Relaxed structures: Fm-3m Ni(100) on R32 Ni3S2(10-11)

5 cells of Ni(100) on 2 of Ni3S2(10-11), with [031] along [1-210]; the film is strained by +4.2% and +3.2% in the plane and −4.0% along its normal. The learned potential PET-MAD placed the film on the substrate, for up to three pairs of terminations. DFT then relaxed up to 6 Å on each side of the interface, with the rest of the substrate held and the rest of the film rigid, and the same atoms of each slab alone.

The strained slab of Fm-3m Ni(100) alone (Ni35), relaxed in r2SCAN+rVV10:
35
Lattice="-3.9824 4.0212 0 -4.0603 -4.0212 0 0 0 23.04" pbc="T T F"
Ni -4.023 -1.321 6.601
Ni -6.428 -0.516 6.601
Ni -0.791 0.288 6.601
Ni -3.196 1.092 6.601
Ni -5.601 1.896 6.601
Ni -3.235 -2.929 8.183
Ni -5.64 -2.125 8.183
Ni -2.407 -0.516 8.183
Ni -4.812 0.288 8.183
Ni -3.984 2.7 8.183
Ni -4.023 -1.321 9.863
Ni -6.428 -0.516 9.863
Ni -0.791 0.288 9.863
Ni -3.196 1.092 9.863
Ni -5.601 1.896 9.863
Ni -3.235 -2.929 11.52
Ni -5.64 -2.125 11.52
Ni -2.407 -0.516 11.52
Ni -4.812 0.288 11.52
Ni -3.984 2.7 11.52
Ni -4.023 -1.321 13.184
Ni -6.428 -0.516 13.184
Ni -0.791 0.288 13.184
Ni -3.196 1.092 13.184
Ni -5.601 1.896 13.184
Ni -3.235 -2.929 14.848
Ni -5.64 -2.125 14.848
Ni -2.407 -0.516 14.848
Ni -4.812 0.288 14.848
Ni -3.984 2.7 14.848
Ni -4.023 -1.321 16.513
Ni -6.428 -0.516 16.513
Ni -0.791 0.288 16.513
Ni -3.196 1.092 16.513
Ni -5.601 1.896 16.513
